Relaxed structures: P-62m CaAgP(10-10) on Pm-3m BaSnO3(100)

3 cells of CaAgP(10-10) on 5 of BaSnO3(100), with [0001] along [010]; the film is strained by −1.2% and −1.9% in the plane and +1.1% along its normal. The learned potential PET-MAD placed the film on the substrate, for up to three pairs of terminations. DFT then relaxed up to 6 Å on each side of the interface, with the rest of the substrate held and the rest of the film rigid, and the same atoms of each slab alone.

The strained slab of P-62m CaAgP(10-10) alone (36 Ag, 36 Ca and 36 P atoms), relaxed in r2SCAN+rVV10:
108
Lattice="4.1233 0 0 0 20.6164 0 0 0 35.84" pbc="T T F"
Ag 2.062 6.457 6.571
Ag 2.061 13.329 6.571
Ag 2.062 20.201 6.571
P 2.062 4.034 6.87
P 2.06 10.907 6.87
P 2.062 17.778 6.871
Ca 0 2.176 7.092
Ca 4.122 9.049 7.093
Ca 0 15.92 7.093
Ca 0 5.444 8.419
Ca 4.123 12.316 8.42
Ca 0.001 19.188 8.42
P 2.063 0.74 8.821
P 2.062 7.612 8.82
P 2.062 14.484 8.821
Ag 2.062 3.248 9.361
Ag 2.06 10.12 9.361
Ag 2.062 16.992 9.361
Ca 0.002 1.308 10.867
P 0.002 4.157 10.943
Ag 2.062 5.875 10.917
Ca 0.001 8.18 10.866
P 0.002 11.029 10.943
Ag 2.063 12.747 10.918
Ca 0.002 15.052 10.867
P 0.002 17.901 10.943
Ag 2.063 19.619 10.917
Ag 2.064 3.294 12.435
Ag 2.064 10.166 12.435
Ag 2.064 17.038 12.435
P 2.064 0.724 12.931
P 2.064 7.596 12.931
P 2.064 14.468 12.931
Ca 0.002 5.58 13.42
Ca 0.002 12.452 13.42
Ca 0.002 19.324 13.42
Ca 0.002 2.144 14.494
Ca 0.002 9.017 14.494
Ca 0.002 15.889 14.494
P 2.064 4.159 14.986
P 2.064 11.031 14.986
P 2.064 17.903 14.986
Ag 2.063 6.728 15.479
Ag 2.063 13.6 15.479
Ag 2.063 20.472 15.479
P 0.002 0.725 17.024
Ag 2.062 2.437 17.023
Ca 0.002 4.729 17.026
P 0.002 7.597 17.024
Ag 2.062 9.309 17.023
Ca 0.002 11.601 17.026
P 0.002 14.47 17.024
Ag 2.062 16.181 17.023
Ca 0.002 18.473 17.026
Ag 2.064 6.73 18.57
Ag 2.064 13.602 18.57
Ag 2.064 20.474 18.57
P 2.064 4.16 19.066
P 2.064 11.032 19.066
P 2.064 17.904 19.066
Ca 0.002 2.143 19.555
Ca 0.002 9.015 19.555
Ca 0.002 15.888 19.555
Ca 0.002 5.581 20.629
Ca 0.002 12.453 20.629
Ca 0.002 19.325 20.629
P 2.064 0.723 21.121
P 2.064 7.595 21.121
P 2.064 14.467 21.121
Ag 2.063 3.292 21.614
Ag 2.063 10.164 21.614
Ag 2.063 17.036 21.614
Ca 0.002 1.293 23.161
P 0.002 4.161 23.159
Ag 2.062 5.873 23.158
Ca 0.002 8.165 23.161
P 0.002 11.034 23.159
Ag 2.062 12.745 23.158
Ca 0.002 15.037 23.161
P 0.002 17.906 23.159
Ag 2.062 19.617 23.158
Ag 2.064 3.294 24.705
Ag 2.064 10.166 24.705
Ag 2.064 17.038 24.705
P 2.063 0.717 25.175
P 2.063 7.589 25.175
P 2.063 14.461 25.175
Ca 0.002 5.588 25.688
Ca 0.002 12.46 25.688
Ca 0.002 19.333 25.688
Ca 0.002 2.103 26.727
Ca 0.002 8.975 26.727
Ca 0.002 15.847 26.727
P 2.062 4.169 27.326
P 2.062 11.041 27.326
P 2.062 17.913 27.326
Ag 2.06 6.7 27.748
Ag 2.06 13.572 27.748
Ag 2.06 20.444 27.748
Ag 2.065 2.259 29.088
Ag 2.065 9.132 29.088
Ag 2.065 16.004 29.088
Ca 4.121 4.788 29.235
Ca 4.121 11.661 29.235
Ca 4.121 18.533 29.235
P 0.005 0.728 29.262
P 0.005 7.6 29.262
P 0.005 14.472 29.262
